Relaxed surfaces of InLi3P2 (P42/nmc)

Miller indices refer to the conventional cell with roughly a = 8.5 Å, c = 12.0 Å. A slab's termination, or an adsorbate's site, needn't be the most stable one. Unless it was free, the lattice is the bulk crystal's, which may come from another functional.

A (101) slab (16 In, 48 Li and 32 P atoms), relaxed in r2SCAN:
96
Lattice="8.4676 0 0 0 14.7402 0 0 0 26.7356" pbc="T T F"
Li 4.234 2.567 7.217
Li 0 2.61 7.298
Li 2.126 6.241 7.424
Li 6.342 6.241 7.424
Li 2.08 13.581 7.387
Li 6.387 13.581 7.387
Li 4.234 9.729 7.522
In 0 9.856 7.827
P 4.234 0.102 8.054
P 0 0.179 8.105
P 2.121 3.759 8.125
P 6.346 3.759 8.125
P 2.138 11.112 8.105
P 6.329 11.112 8.105
P 4.234 7.314 8.152
P 0 7.392 8.221
In 2.151 1.367 9.043
In 6.317 1.367 9.043
Li 0 4.863 9.041
Li 4.234 12.453 8.957
Li 0 12.563 9.017
In 4.234 4.952 9.075
Li 2.275 8.456 9.073
Li 6.193 8.456 9.073
In 2.089 11.053 10.718
In 6.379 11.053 10.718
Li 4.234 14.682 10.73
Li 0 0.014 10.781
Li 2.038 3.835 10.82
Li 6.429 3.835 10.82
In 0 7.487 10.84
Li 4.234 7.487 10.768
P 4.234 12.273 11.541
P 2.108 1.273 11.619
P 6.36 1.273 11.619
P 0 12.345 11.597
P 4.234 4.941 11.679
P 0 5.055 11.698
P 2.123 8.669 11.693
P 6.345 8.669 11.693
Li 0 2.485 12.423
In 4.234 2.481 12.441
Li 2.216 6.17 12.505
Li 6.252 6.17 12.505
Li 2.146 13.632 12.499
Li 6.322 13.632 12.499
Li 4.234 9.86 12.608
Li 0 9.938 12.659
Li 4.234 12.32 14.076
Li 0 12.397 14.127
Li 2.018 1.347 14.231
Li 6.449 1.347 14.231
Li 2.088 8.626 14.236
Li 6.379 8.626 14.236
In 0 5.036 14.295
Li 4.234 5.032 14.313
P 4.234 2.462 15.038
P 2.111 13.588 15.042
P 6.357 13.588 15.042
P 0 2.577 15.057
P 2.126 6.245 15.116
P 6.342 6.245 15.116
P 4.234 9.913 15.139
P 0 9.985 15.195
In 4.234 0.03 15.895
Li 2.196 3.683 15.915
Li 6.272 3.683 15.915
Li 0 0.03 15.968
Li 4.234 7.504 15.955
Li 0 7.576 16.006
In 2.145 11.205 16.018
In 6.323 11.205 16.018
In 0 2.565 17.661
Li 4.234 2.654 17.694
In 2.083 6.15 17.692
In 6.385 6.15 17.692
Li 4.234 9.695 17.718
Li 1.959 13.802 17.662
Li 6.509 13.802 17.662
Li 0 9.805 17.778
P 4.234 0.125 18.515
P 0 0.203 18.584
P 2.112 3.758 18.611
P 6.355 3.758 18.611
P 4.234 7.339 18.63
P 2.095 11.146 18.63
P 6.372 11.146 18.63
P 0 7.415 18.681
In 4.234 12.402 18.908
Li 0 12.529 19.213
Li 2.108 1.276 19.312
Li 6.359 1.276 19.312
Li 2.154 8.677 19.348
Li 6.314 8.677 19.348
Li 4.234 4.907 19.438
Li 0 4.951 19.519

A (201) slab (24 In, 72 Li and 48 P atoms), relaxed in r2SCAN with the first 64 atoms held:
144
Lattice="8.4676 0 0 0 25.5732 0 0 0 28.4637" pbc="T T F"
P 2.101 3.584 11.799
P 6.367 3.584 11.799
P 2.101 16.381 11.769
P 6.367 16.381 11.769
Li 0 4.962 12.234
In 4.234 4.961 12.239
Li 2.087 11.345 12.262
Li 6.381 11.345 12.262
Li 0 17.728 12.291
In 4.234 17.731 12.286
In 2.092 24.133 12.263
In 6.376 24.133 12.263
P 0 0.021 12.776
P 0 12.916 12.814
P 4.234 12.85 12.79
P 4.234 25.528 12.752
Li 2.147 1.526 13.304
Li 6.321 1.526 13.304
In 0 7.91 13.327
Li 4.234 7.91 13.332
In 2.142 14.312 13.303
In 6.325 14.312 13.303
In 0 20.714 13.279
Li 4.234 20.716 13.275
P 2.133 9.287 13.767
P 6.335 9.287 13.767
P 2.133 22.063 13.797
P 6.335 22.063 13.797
Li 0 10.831 14.228
Li 4.234 10.774 14.211
Li 2.028 4.352 14.295
Li 6.44 4.352 14.295
Li 2.025 17.194 14.315
Li 6.442 17.194 14.315
Li 4.234 23.502 14.379
Li 0 23.557 14.401
P 4.234 5.648 14.75
P 0 5.756 14.788
P 4.234 18.5 14.773
P 0 18.609 14.811
Li 4.234 0.699 15.16
Li 0 0.754 15.182
Li 2.208 7.062 15.246
Li 6.259 7.062 15.246
Li 4.234 13.425 15.333
Li 2.206 19.905 15.266
Li 6.261 19.905 15.266
Li 0 13.482 15.35
P 2.101 2.193 15.764
P 6.367 2.193 15.764
P 2.101 14.969 15.794
P 6.367 14.969 15.794
Li 0 16.347 16.229
In 4.234 16.346 16.234
Li 0 3.54 16.286
In 4.234 3.542 16.281
In 2.092 9.944 16.258
In 6.376 9.944 16.258
Li 2.087 22.73 16.257
Li 6.381 22.73 16.257
P 4.234 11.34 16.747
P 0 11.406 16.771
P 4.234 24.235 16.785
P 0 24.301 16.809
Li 4.234 3.45 7.082
Li 0 3.608 7.207
P 2.113 4.959 7.706
P 6.355 4.959 7.706
Li 2.085 0.057 8.378
Li 6.383 0.057 8.378
Li 0 6.231 8.423
In 4.234 5.942 8.544
P 4.234 1.44 8.701
P 0 1.552 8.712
In 2.155 2.939 9.304
In 6.313 2.939 9.304
Li 4.234 9.492 9.323
Li 4.234 21.949 9.52
In 0 9.532 9.705
P 2.138 23.473 9.738
P 6.329 23.473 9.738
P 2.123 10.735 9.816
P 6.344 10.735 9.816
In 0 22.181 9.797
Li 4.234 24.964 10.203
Li 0 25.098 10.224
Li 2.136 18.549 10.349
Li 6.332 18.549 10.349
Li 1.996 5.825 10.39
Li 6.472 5.825 10.39
Li 4.234 11.88 10.425
Li 0 12.15 10.364
P 4.234 7.11 10.766
P 0 7.188 10.82
P 4.234 19.787 10.752
P 0 19.904 10.794
Li 2.241 8.613 11.233
Li 6.226 8.613 11.233
Li 4.234 2.04 11.314
Li 0 2.123 11.339
Li 4.234 14.999 11.257
Li 2.29 21.132 11.339
Li 6.177 21.132 11.339
Li 0 15.099 11.378
Li 2.147 12.796 17.102
Li 6.321 12.796 17.102
In 2.142 0.14 17.301
In 6.326 0.14 17.301
In 0 6.505 17.263
Li 4.234 6.621 17.264
In 0 19.142 17.36
Li 4.234 19.123 17.395
P 2.118 7.905 17.839
P 6.35 7.905 17.839
P 2.126 20.681 17.835
P 6.342 20.681 17.835
Li 4.234 22.049 18.001
Li 0 22.146 18.074
Li 1.948 3.141 18.21
Li 6.52 3.141 18.21
Li 2.064 15.915 18.217
Li 6.403 15.915 18.217
Li 0 9.324 18.34
Li 4.234 9.277 18.29
P 4.234 16.984 18.689
P 4.234 4.377 18.751
P 0 4.469 18.796
P 0 17.153 18.799
Li 2.098 5.731 19.196
Li 6.37 5.731 19.196
Li 2.197 18.263 19.231
Li 6.271 18.263 19.231
Li 4.234 24.732 19.327
Li 0 24.868 19.338
P 2.094 0.813 19.833
P 6.373 0.813 19.833
In 4.234 2.104 19.757
Li 0 2.325 20.028
In 2.096 21.786 20.052
In 6.372 21.786 20.052
P 4.234 22.799 20.975
P 0 22.893 20.963
Li 2.164 24.406 21.376
Li 6.303 24.406 21.376
